Relaxed structures: amorphous SiO2/HfO2 with an oxide layer of 75% Dy and 25% V

Each slab has the added oxide between SiO2 below and HfO2 above. Learned potentials melted, quenched and relaxed it. DFT then relaxed only its middle, for up to 12 steps.

A slab (Dy6Hf24O110Si24V2), relaxed in r2SCAN:
166
Lattice="10.5 0 0 0 10.5 0 0 0 30" pbc="T T F"
O 1.498 8.148 5.432
O 9.318 9.075 5.533
O 4.139 8.991 5.561
O 6.758 9.815 5.801
O 3.448 6.298 5.851
Si 2.994 7.885 6.035
Si 0.307 8.926 6.223
O 0.81 10.486 6.326
Si 5.265 9.789 6.487
Si 8.231 9.89 6.46
O 5.073 0.924 6.662
O 8.931 0.849 6.851
O 4.364 3.748 6.892
O 0.397 2.699 7.104
Si 3.603 5.219 7.112
Si 0.012 1.104 7.214
Si 4.455 2.186 7.499
O 2.082 4.79 7.543
O 2.825 8.132 7.642
O 10.45 8.149 7.641
O 2.952 1.601 7.697
O 5.263 8.869 7.865
O 8.076 9.159 7.893
Si 1.056 3.74 8.212
O 4.382 6.175 8.22
O 8.307 6.559 8.312
Si 4.171 7.804 8.501
Si 9.045 8.014 8.47
O 0.596 0.721 8.712
O 5.297 2.321 8.898
Si 2.056 1.378 9.03
O 6.665 4.502 9.013
O 10.365 4.466 9.019
O 1.803 2.931 9.439
Si 7.512 5.808 9.505
Si 6.299 3.173 9.82
O 3.897 8.229 10.006
O 9.363 8.18 10.025
O 2.832 0.573 10.195
O 7.63 2.403 10.348
O 6.483 6.795 10.316
Si 10.024 4.537 10.608
O 8.542 5.261 10.635
O 5.49 3.58 11.201
O 9.845 3.047 11.348
O 0.509 5.437 11.44
Si 3.375 8.165 11.527
Si 3.072 0.598 11.801
Si 6.066 7.115 11.849
Dy 10.293 7.504 11.768
O 1.876 7.918 11.845
Si 8.291 2.344 11.879
O 4.398 6.979 12.093
O 4.36 1.48 12.226
O 3.754 9.63 12.227
O 6.498 8.526 12.399
O 6.805 1.601 12.531
Si 5.507 2.565 12.458
O 1.832 1.133 12.6
O 9.18 1.095 12.588
O 6.413 5.801 12.791
O 8.079 3.685 12.899
O 8.955 6.377 13.168
Dy 0.468 2.569 13.313
Si 7.843 5.207 13.402
O 9.613 8.961 13.59
Dy 5.793 10.18 13.597
O 5.362 3.436 13.814
O 2.103 4.54 13.821
Dy 4.139 5.341 13.791
Si 9.245 0.022 13.899
O 7.793 0.028 14.684
O 10.397 0.839 14.705
O 3.622 7.28 14.7
O 4.725 1.301 14.938
O 10.27 4.172 14.889
Si 1.112 5.046 15.014
O 7.734 5.34 14.993
O 0.919 6.732 14.971
Hf 9.036 7.309 15.075
Si 5.204 2.781 15.507
O 7.268 7.87 15.471
V 2.335 7.847 15.577
O 4.121 4.071 15.717
O 5.339 9.442 15.656
O 2.335 9.572 15.8
O 6.673 2.919 16.174
O 9.461 9.008 16.432
O 1.786 4.655 16.455
Hf 7.321 9.522 16.51
Dy 8.539 4.172 16.603
Hf 4.241 0.178 16.718
Dy 0.414 0.323 16.808
O 2.084 1.914 16.821
O 9.419 6.342 16.857
O 9.282 2.005 16.967
V 2.908 3.413 17.042
O 4.508 2.262 17.118
O 2.614 7.302 17.105
O 6.138 0.374 17.562
Hf 9.652 7.652 18.327
Hf 6.26 2.309 18.418
O 7.764 8.663 18.382
O 7.045 4.244 18.469
O 3.503 9.794 18.502
Si 9.412 2.232 18.581
O 3.245 3.946 18.583
O 0.612 9.149 18.564
O 10.04 3.75 18.676
O 10.465 1.082 18.95
Hf 2.407 7.992 19.078
O 0.858 6.638 19.185
O 8.008 1.853 19.278
O 8.942 6.358 19.739
O 4.946 1.715 19.758
O 3.668 6.698 19.771
Hf 0.055 5.019 20.222
O 6.426 6.898 20.25
Hf 7.277 5.137 20.282
Hf 7.157 8.655 20.311
Hf 3.814 0.274 20.369
Hf 3.695 4.897 20.378
Hf 0.474 10.322 20.406
O 2.025 1.052 20.539
O 5.5 4.175 20.816
O 2.044 9.006 20.814
O 9.114 9.196 20.8
O 5.419 9.439 20.82
O 8.924 4.078 20.948
O 1.865 4.25 20.85
O 0.234 0.01 22.506
O 3.719 0.002 22.5
O 7.239 0.004 22.505
O 0.236 5.259 22.5
O 3.735 5.255 22.504
O 7.217 5.258 22.505
O 0.229 2.736 22.703
O 3.728 2.726 22.687
O 7.224 2.732 22.693
O 0.234 7.982 22.693
O 3.732 7.978 22.695
O 7.236 7.982 22.703
Hf 1.982 3.849 22.984
Hf 8.976 3.847 22.986
Hf 5.474 3.851 22.988
Hf 1.983 9.1 22.986
Hf 5.482 9.093 22.984
Hf 8.986 9.101 22.992
Hf 0.23 1.263 24.089
Hf 3.726 1.262 24.081
Hf 7.227 1.265 24.083
Hf 0.234 6.515 24.083
Hf 3.731 6.511 24.087
Hf 7.23 6.511 24.089
O 5.477 10.471 24.448
O 1.984 2.414 24.512
O 5.474 2.412 24.512
O 8.972 2.412 24.511
O 1.984 5.222 24.455
O 5.476 5.219 24.466
O 8.979 5.222 24.452
O 1.981 7.664 24.513
O 5.481 7.661 24.515
O 8.986 7.662 24.515
O 1.978 10.471 24.461
O 8.984 10.473 24.463

A slab (Dy6Hf24O110Si24V2), relaxed in r2SCAN:
166
Lattice="10.5 0 0 0 10.5 0 0 0 29" pbc="T T F"
O 9.98 6.447 5.045
O 8.835 9.25 5.066
O 1.002 4.284 5.391
O 8.344 1.584 5.472
Si 9.176 7.733 5.683
O 4.013 0.08 5.846
O 3.7 4.014 5.808
O 8.813 4.104 5.786
O 5.351 8.254 5.839
O 2.123 1.965 5.912
Si 10.143 5.045 5.885
O 7.734 7.048 5.875
Si 8.335 0.041 5.995
O 6.27 3.27 6.057
Si 2.203 3.553 6.217
Si 7.845 2.907 6.308
O 1.362 9.98 6.27
O 6.756 10.362 6.334
O 5.545 5.747 6.427
Si 2.582 0.539 6.499
Si 5.262 9.753 6.463
Si 5.084 4.227 6.625
Si 6.294 7.138 6.556
O 10.095 8.07 6.98
O 9.394 0.018 7.25
Si 0.196 9.522 7.336
O 10.331 5.324 7.488
O 1.98 3.914 7.805
O 7.871 2.614 7.923
O 4.989 9.603 8.05
O 2.798 0.661 8.098
O 6.611 7.559 8.104
O 4.756 4.007 8.194
Si 0.583 4.335 8.534
O 10.26 2.956 8.707
O 0.914 9.46 8.784
Si 5.95 8.7 9.062
Si 8.727 3.005 9.233
Si 2.193 10.263 9.28
Si 4.876 4.429 9.743
O 3.019 8.987 9.727
O 8.593 4.434 9.887
O 7.024 9.611 9.92
O 0.914 4.916 10.022
O 5.989 5.473 10.107
O 3.456 5.054 10.213
O 8.427 1.828 10.327
O 5.17 7.972 10.306
O 1.92 0.684 10.537
O 5.099 3.068 10.662
Si 2.161 4.61 11.019
Si 3.887 8.648 10.995
Dy 7.651 5.64 11.313
Si 7.613 9.273 11.411
O 2.288 3.075 11.528
O 7.906 7.763 11.65
Si 9.058 1.321 11.693
O 4.323 10.048 11.678
O 8.958 10.181 11.74
Si 1.649 1.634 11.765
O 0.067 1.829 11.915
O 3.033 7.8 12.049
Si 5.546 3.156 12.201
O 2.01 5.436 12.404
O 7 3.783 12.467
O 6.658 9.858 12.731
O 0.369 7.27 12.838
Si 5.177 0.078 12.917
O 5.339 1.688 12.887
Si 1.936 6.965 12.866
O 2.19 0.878 13.124
O 8.38 1.719 13.091
O 4.589 4.212 13.054
O 8.125 5.838 13.704
Hf 9.786 6.545 14.323
O 4.346 10.289 14.304
Dy 8.232 3.502 14.37
Si 5.048 4.889 14.431
O 2.298 7.172 14.438
Dy 8.533 10.432 14.411
O 2.777 2.884 14.55
O 5.257 6.482 14.495
V 2.968 1.254 14.685
O 10.216 4.545 14.799
O 8.989 8.275 14.894
O 6.161 3.96 15.219
Dy 6.941 7.61 15.494
O 6.835 9.832 15.541
O 8.663 1.668 15.715
O 3.924 4.813 15.71
O 1.835 0.928 15.904
O 4.527 1.541 15.954
Dy 1.23 3.642 15.978
Hf 3.401 6.813 15.984
O 4.814 8.214 16.363
O 8.395 6.047 16.519
Hf 5.135 10.174 16.545
O 1.675 5.655 16.645
Hf 4.929 3.287 16.803
O 0.177 2.691 17.74
O 2.979 2.802 17.679
O 6.668 2.801 17.713
Dy 8.389 1.256 17.827
O 2.773 7.589 17.821
O 7.289 7.923 17.759
O 10.378 0.067 17.859
O 10.072 7.761 17.98
O 3.437 10.325 17.974
Hf 1.64 1.005 18.129
V 8.415 6.574 18.119
O 6.329 10.468 18.143
Hf 1.1 6.476 18.372
O 4.813 4.564 18.494
O 9.848 5.353 18.671
O 7.334 5.543 18.989
Hf 3.152 8.877 19.37
Hf 10.178 9.229 19.444
Hf 3.283 3.655 19.488
Hf 10.416 3.656 19.467
Hf 6.601 3.753 19.459
O 1.701 4.91 19.518
Hf 6.896 9.027 19.457
O 8.493 10.313 19.623
O 1.554 10.189 19.679
O 8.515 2.802 19.758
O 1.586 2.353 19.912
O 5.018 8.207 19.893
O 4.987 2.575 20.046
O 1.457 7.716 19.988
O 8.529 7.761 19.986
O 3.26 3.718 21.608
O 6.765 3.723 21.61
O 10.261 3.72 21.604
O 3.275 8.972 21.615
O 6.771 8.974 21.62
O 10.266 8.969 21.617
O 3.266 1.196 21.805
O 6.767 1.199 21.811
O 10.266 1.195 21.799
O 3.266 6.449 21.802
O 6.766 6.45 21.809
O 10.266 6.448 21.803
Hf 1.515 2.314 22.089
Hf 5.015 2.314 22.096
Hf 8.518 2.314 22.092
Hf 1.517 7.565 22.097
Hf 5.018 7.566 22.102
Hf 8.518 7.568 22.102
Hf 3.263 4.979 23.189
Hf 6.765 4.979 23.194
Hf 10.264 4.978 23.187
Hf 3.268 10.23 23.196
Hf 6.768 10.232 23.201
Hf 10.268 10.232 23.195
O 1.514 0.882 23.62
O 5.014 0.882 23.625
O 8.521 0.883 23.622
O 1.513 3.689 23.558
O 5.013 3.689 23.563
O 8.515 3.69 23.561
O 1.515 6.128 23.618
O 5.012 6.128 23.625
O 8.517 6.129 23.622
O 1.52 8.94 23.566
O 5.018 8.942 23.571
O 8.518 8.941 23.574

A slab (Dy6Hf24O110Si24V2), relaxed in r2SCAN:
166
Lattice="10.5 0 0 0 10.5 0 0 0 29" pbc="T T F"
O 6.786 10.088 5.016
O 1.712 0.873 5.144
O 9.535 0.22 5.221
O 4.285 0.281 5.209
O 4.627 8.132 5.275
O 4.343 5.45 5.523
O 7.779 2.079 5.575
O 3.583 2.873 5.568
O 2.183 6.984 5.591
Si 5.308 9.598 5.627
Si 8.001 0.454 5.754
Si 3.167 1.306 5.777
O 9.868 6.897 5.9
Si 0.483 0.132 5.956
Si 3.774 6.914 5.987
O 8.024 4.979 6.167
O 0.832 9.074 6.229
Si 4.42 4.039 6.351
Si 0.841 7.464 6.379
Si 7.532 3.424 6.499
O 5.934 3.531 6.557
Si 8.569 6.41 6.79
O 7.524 7.674 7.032
O 5.565 9.463 7.224
O 7.997 10.326 7.283
O 0.487 0.898 7.403
O 3.092 1.121 7.382
O 3.866 6.94 7.631
Si 7.041 9.083 7.785
O 8.294 2.97 7.851
O 3.903 4.361 7.865
O 1.005 6.893 7.903
Si 1.804 0.98 8.348
O 9.058 6.115 8.3
Si 3.947 5.738 8.738
Si 10.471 6.383 9.045
O 2.145 10.106 9.179
O 6.961 8.914 9.338
O 1.591 2.127 9.448
Si 8.009 3.225 9.489
O 5.344 5.712 9.509
O 0.487 5.022 9.774
O 2.869 5.851 9.894
O 6.931 2.074 10.042
O 7.509 4.681 10.067
O 9.402 2.835 10.229
O 10.451 7.531 10.196
O 4.389 9.147 10.415
Si 5.994 8.823 10.629
Si 2.911 9.823 10.581
Si 1.766 5.1 10.787
Si 6.338 5.662 10.786
Si 1.884 2.114 11.037
O 6.32 7.317 11.146
O 2.88 0.831 11.342
O 2.293 3.662 11.329
Si 6.998 1.18 11.402
O 2.031 8.761 11.418
O 6.454 10.162 11.417
Si 0.829 7.671 11.562
O 8.612 0.93 11.806
Si 9.5 2.337 11.774
O 1.429 6.189 11.944
O 0.576 1.83 12.016
O 6.056 5.066 12.249
O 10.367 8.162 12.724
O 6.421 1.777 12.765
O 8.912 3.353 12.824
O 7.063 8.555 13.497
Dy 6.922 3.681 13.759
Dy 7.737 10.393 13.919
Dy 5.83 7.124 14.325
Si 0.05 8.592 14.281
Dy 1.314 1.177 14.445
O 1.992 3.165 14.37
O 10.043 10.139 14.362
O 1.607 8.423 14.753
O 3.902 5.745 14.898
O 3.286 0.704 15.023
O 7.189 5.579 14.963
O 5.97 0.15 15.237
O 9.699 7.595 15.176
O 8.167 2.359 15.28
O 4.955 2.78 15.263
Si 4.715 1.179 15.561
Hf 3.124 3.928 15.652
Hf 2.775 7.171 15.785
O 4.434 8.296 15.789
O 9.483 4.624 16.092
O 0.158 1.916 16.248
Hf 8.432 6.518 16.172
O 7.095 8.051 16.221
V 9.236 2.986 16.395
O 1.813 5.389 16.359
Hf 5.767 9.302 16.974
O 4.847 0.875 17.21
O 2.662 3.036 17.497
O 5.193 6.432 17.818
O 2.304 7.429 17.767
O 8.16 2.914 17.854
O 10.183 7.064 17.91
O 7.709 6.153 18.038
O 2.198 10.444 18.02
O 10.167 10.36 18.01
O 7.29 10.495 18.005
O 5.619 3.734 18.073
O 0.128 3.541 18.221
Hf 0.939 5.399 18.206
Hf 0.962 1.611 18.263
Hf 6.384 1.768 18.365
Hf 0.906 8.816 18.478
V 6.106 5.294 18.681
O 4.75 9.09 18.767
Hf 3.556 0.036 19.533
Dy 3.692 3.447 19.462
Dy 3.782 7.127 19.467
Hf 8.74 10.341 19.538
Hf 8.816 6.956 19.615
O 4.903 1.56 19.695
Hf 9.101 3.451 19.671
O 2.302 5.301 19.666
O 10.043 1.628 19.763
O 10.038 5.306 19.834
O 10.046 8.669 19.92
O 2.238 1.714 19.954
O 7.54 1.716 20.04
O 5.018 5.305 20.019
O 7.549 8.615 20.018
O 2.291 8.808 20.045
O 7.495 5.045 20.066
O 3.405 3.448 21.697
O 8.656 3.444 21.694
O 3.406 6.947 21.696
O 8.655 6.943 21.694
O 3.405 10.445 21.696
O 8.655 10.443 21.695
O 0.877 3.444 21.893
O 6.128 3.443 21.891
O 0.878 6.946 21.891
O 6.126 6.943 21.89
O 0.877 10.446 21.892
O 6.126 10.444 21.89
Hf 1.99 1.695 22.18
Hf 7.24 1.694 22.176
Hf 1.99 5.197 22.18
Hf 7.241 5.194 22.177
Hf 1.991 8.696 22.179
Hf 7.24 8.694 22.177
Hf 4.655 3.444 23.282
Hf 9.903 3.443 23.28
Hf 4.654 6.943 23.28
Hf 9.902 6.943 23.28
Hf 4.654 10.443 23.281
Hf 9.904 10.443 23.281
O 0.548 1.693 23.704
O 3.356 1.697 23.654
O 5.798 1.694 23.703
O 8.605 1.696 23.652
O 0.547 5.194 23.702
O 3.356 5.2 23.656
O 5.798 5.193 23.702
O 8.606 5.195 23.653
O 0.548 8.694 23.704
O 3.357 8.697 23.655
O 5.799 8.693 23.7
O 8.606 8.694 23.652

A slab (Dy6Hf24O110Si24V2), relaxed in r2SCAN:
166
Lattice="10.5 0 0 0 10.5 0 0 0 29" pbc="T T F"
O 7.659 10.104 5.144
O 9.969 1.146 5.241
O 10.209 9.089 5.153
O 5.078 9.391 5.218
O 5.818 1.536 5.258
O 4.571 6.675 5.334
O 2.568 8.235 5.354
O 1.618 2.688 5.504
Si 6.171 0 5.719
O 4.926 4.071 5.705
O 2.42 5.132 5.745
Si 9.177 10.267 5.674
Si 4.148 8.184 5.808
O 7.561 3.459 5.893
Si 1.2 8.951 5.868
O 1.77 10.483 5.879
Si 0.911 1.338 6.01
Si 6.017 2.934 6.098
Si 4.015 5.354 6.122
Si 1.333 4.062 6.338
O 10.188 4.301 6.345
Si 8.727 3.839 6.982
O 0.701 8.116 7.172
O 6.209 0.022 7.349
O 9.097 10.41 7.314
O 4.386 8.223 7.43
O 0.667 1.459 7.609
O 5.759 2.565 7.668
O 4.184 5.686 7.731
O 8.077 5.046 7.843
O 1.819 3.884 7.86
O 8.884 2.545 7.956
Si 9.695 1.157 8.2
Si 5.887 1.155 8.459
Si 4.749 7.035 8.491
O 6.361 6.863 8.701
Si 0.97 7.788 8.706
O 1.475 6.273 8.861
O 4.357 0.845 8.999
Si 7.31 5.646 9.087
Si 1.531 4.693 9.279
O 10.053 8.18 9.385
O 2.065 8.711 9.463
O 6.931 1.004 9.671
O 9.996 0.859 9.767
O 6.616 4.527 10.035
O 10.484 4.561 9.953
O 8.435 6.286 10.049
O 4.136 7.198 9.95
Si 3.76 0.584 10.457
O 2.506 4.26 10.459
O 2.224 1.095 10.599
Si 9.077 7.708 10.55
Si 3.084 8.213 10.655
Si 0.608 0.97 10.963
O 3.952 9.563 10.981
O 8.062 8.775 11.093
Si 9.888 5.197 11.317
Dy 7.125 0.068 11.539
O 4.807 1.318 11.48
Si 6.874 4.581 11.632
O 9.97 6.858 11.658
O 0.366 10.09 11.81
O 0.359 2.229 11.909
O 8.526 4.416 11.926
O 2.416 7.605 11.946
O 6.505 6.05 12.194
O 6.15 3.314 12.305
Dy 2.08 3.415 12.39
O 0.392 4.903 12.601
Si 5.176 2.118 12.868
O 8.83 0.432 13.248
Dy 0.997 7.049 13.434
Si 10.373 10.157 13.363
O 3.836 2.603 13.542
O 6.135 0.909 13.576
Si 6.518 6.598 13.751
O 6.469 8.201 14.029
O 10.255 8.718 14.003
O 0.962 0.528 14.208
Dy 9.289 4.209 14.211
O 7.416 2.893 14.445
O 5.233 5.853 14.386
O 7.845 5.949 14.443
V 8.026 1.39 14.621
O 1.243 3.587 14.688
O 2.474 6.176 14.929
O 10.286 5.948 15.148
O 9.557 2.002 15.237
Dy 5.651 9.703 15.414
Hf 0.981 1.867 15.642
O 7.578 0.436 15.988
Hf 4.285 6.432 15.963
O 4.243 8.297 15.993
Hf 1.288 5.137 16.174
O 3.996 0.564 16.522
O 8.614 4.239 16.51
Dy 8.522 6.363 16.52
O 0.94 3.358 17.198
O 6.034 6.061 17.229
O 1.385 0.877 17.39
O 2.965 5.559 17.357
O 6.457 9.305 17.595
O 0.225 6.131 17.693
V 3.14 0.504 17.923
O 6.58 2.124 18.018
Hf 8.017 0.119 18.112
Hf 8.202 3.396 18.223
O 9.335 1.687 18.255
O 2.657 9.328 18.271
O 9.588 9.341 18.392
O 3.144 2.267 18.601
O 8.289 5.75 18.725
Hf 0.894 2.433 18.972
Hf 6.194 5.872 19.187
Hf 0.867 9.268 19.236
O 4.507 0.407 19.258
O 4.51 4.47 19.346
Hf 3.027 5.8 19.272
O 4.45 7.25 19.303
Hf 5.489 9.073 19.335
Hf 5.131 2.459 19.353
O 9.799 3.771 19.461
Hf 10.16 5.682 19.49
O 7.051 0.166 19.83
O 6.873 3.925 19.809
O 1.675 4.304 19.809
O 1.439 7.328 19.82
O 1.407 0.568 19.883
O 6.908 7.654 19.889
O 0.383 2.265 21.466
O 5.633 2.268 21.47
O 0.388 5.769 21.469
O 5.636 5.766 21.47
O 0.386 9.27 21.469
O 5.636 9.269 21.471
O 2.911 2.268 21.668
O 8.162 2.266 21.666
O 2.915 5.766 21.667
O 8.164 5.767 21.664
O 2.914 9.268 21.667
O 8.163 9.267 21.673
Hf 1.8 0.516 21.952
Hf 7.051 0.517 21.956
Hf 1.801 4.017 21.953
Hf 7.05 4.017 21.953
Hf 1.803 7.517 21.953
Hf 7.052 7.516 21.955
Hf 4.386 2.267 23.058
Hf 9.637 2.265 23.054
Hf 4.388 5.765 23.056
Hf 9.637 5.765 23.054
Hf 4.388 9.267 23.056
Hf 9.64 9.266 23.057
O 0.436 0.518 23.426
O 5.684 0.518 23.428
O 0.433 4.016 23.424
O 5.683 4.016 23.427
O 0.435 7.518 23.425
O 5.685 7.515 23.427
O 3.243 0.517 23.479
O 8.494 0.519 23.481
O 3.241 4.017 23.482
O 8.492 4.017 23.477
O 3.244 7.517 23.478
O 8.494 7.514 23.481

A slab (Dy6Hf24O110Si24V2), relaxed in r2SCAN:
166
Lattice="10.5 0 0 0 10.5 0 0 0 30" pbc="T T F"
O 7.376 3.233 5.282
O 6.539 0.26 5.691
Si 7.037 1.801 6.068
O 9.09 5.178 6.183
O 6.461 5.6 6.237
Si 7.638 4.477 6.323
O 8.537 1.467 6.595
O 4.227 7.091 6.696
O 10.352 9.984 6.652
O 5.668 2.308 6.807
O 6.605 8.215 6.755
O 0.634 2.072 6.876
O 10.481 7.232 6.911
Si 6.073 9.755 6.907
O 4.453 9.65 7.044
Si 5.798 6.813 7.066
Si 9.944 0.983 7.182
O 2.06 8.692 7.177
O 3.15 3.108 7.273
O 0.946 4.693 7.284
Si 10.15 5.696 7.308
Si 0.469 8.68 7.428
Si 3.575 8.362 7.514
Si 1.544 3.213 7.613
O 7.687 3.846 7.821
Si 4.573 2.698 7.933
O 6.627 10.364 8.323
O 5.784 6.479 8.673
O 9.738 0.863 8.783
O 5.279 3.87 8.848
O 9.519 5.755 8.801
O 4.537 1.378 8.889
O 0.088 8.867 9.01
O 3.736 7.984 9.103
O 1.504 2.949 9.201
Si 6.876 3.673 9.206
Si 5.978 0.838 9.455
O 6.966 2.126 9.701
Si 10.353 10.283 9.774
Si 4.8 7.022 9.857
O 7.48 4.817 10.191
Si 8.7 5.884 10.17
O 1.154 0.506 10.387
O 8.29 7.441 10.35
Si 1.266 2.131 10.603
O 4.024 5.909 10.761
O 5.689 7.937 10.807
O 9.149 9.984 10.761
O 5.809 0.046 10.868
O 10.432 2.71 11.326
Si 8.752 8.587 11.404
O 9.582 5.627 11.547
O 2.561 2.262 11.572
O 1.635 6.505 11.662
Si 5.993 9.199 11.753
Si 3.094 5.917 12.108
O 10.041 8.074 12.241
O 7.516 9.027 12.337
Si 0.191 6.582 12.359
O 8.025 3.401 12.484
Si 9.38 2.566 12.599
O 2.819 4.481 12.811
O 9.279 1.034 13.023
Si 2.877 2.876 13.03
O 5.126 8.996 13.085
O 3.709 6.84 13.259
O 4.401 2.521 13.526
O 6.343 6.453 13.48
Dy 8.134 5.189 13.631
Si 5.123 7.462 13.816
O 10.058 3.361 13.914
O 0.113 6.071 13.856
O 1.863 2.287 14.161
O 8.502 7.648 14.663
Dy 9.233 10.312 14.671
V 5.252 2.564 15.075
Si 0.536 2.711 15.054
O 0.49 9.308 15.21
O 6.418 3.917 15.275
O 4.964 7.89 15.341
O 6.016 1.107 15.389
O 8.92 5.069 15.819
O 10.231 1.521 15.871
Dy 0.69 5.874 15.93
O 4.102 2.725 16.245
O 0.993 3.77 16.174
V 8.225 7.848 16.244
O 7.709 9.486 16.244
Dy 5.255 9.659 16.374
O 3.183 10.325 16.515
O 2.394 7.294 16.738
Hf 1.599 9.207 16.733
Hf 7.382 4.779 16.828
O 6.874 6.81 16.813
O 9.852 7.428 16.923
Dy 3.105 1.615 17.98
O 7.683 3.263 18.128
O 1.135 0.237 18.214
Dy 10.066 1.812 18.324
O 4.775 8.316 18.347
O 5.067 0.415 18.411
O 1.052 5.747 18.516
O 4.811 5.78 18.563
O 8.189 5.754 18.638
O 8.139 0.685 18.652
Hf 2.99 6.984 18.674
O 1.174 8.285 18.661
O 8.176 8.306 18.652
Hf 6.431 7.176 18.941
Hf 6.431 1.831 19.038
O 1.624 2.884 18.973
O 4.61 2.925 18.966
Hf 9.924 7.159 19.007
O 9.809 3.317 19.924
Hf 1.074 4.412 20.023
Hf 8.2 4.4 20.133
Hf 4.835 4.494 20.113
Hf 4.664 9.666 20.057
Hf 1.217 9.773 20.102
Hf 8.248 9.775 20.102
O 3.05 8.369 20.204
O 2.981 0.467 20.439
O 2.951 5.454 20.402
O 6.403 8.584 20.372
O 9.953 8.564 20.432
O 10.06 0.555 20.491
O 6.564 3.273 20.492
O 6.442 0.571 20.618
O 6.448 5.836 20.555
O 9.921 5.787 20.589
O 1.22 4.626 22.222
O 4.714 4.626 22.221
O 8.216 4.631 22.216
O 1.214 9.877 22.219
O 4.723 9.878 22.217
O 8.213 9.879 22.219
O 1.216 1.902 22.419
O 4.719 1.902 22.413
O 8.217 1.907 22.404
O 1.219 7.151 22.415
O 4.717 7.154 22.411
O 8.216 7.154 22.412
Hf 2.966 0.789 22.702
Hf 6.469 0.786 22.701
Hf 9.964 0.789 22.703
Hf 2.967 6.037 22.707
Hf 6.465 6.038 22.702
Hf 9.966 6.04 22.702
Hf 1.216 3.375 23.806
Hf 4.718 3.371 23.804
Hf 8.216 3.373 23.798
Hf 1.217 8.623 23.802
Hf 4.718 8.623 23.802
Hf 8.216 8.624 23.803
O 2.968 2.224 24.23
O 6.471 2.222 24.227
O 9.962 2.225 24.229
O 2.966 4.665 24.18
O 6.465 4.664 24.172
O 9.965 4.667 24.173
O 2.968 7.475 24.23
O 6.465 7.473 24.229
O 9.966 7.475 24.228
O 2.967 9.916 24.171
O 6.466 9.915 24.177
O 9.961 9.916 24.174
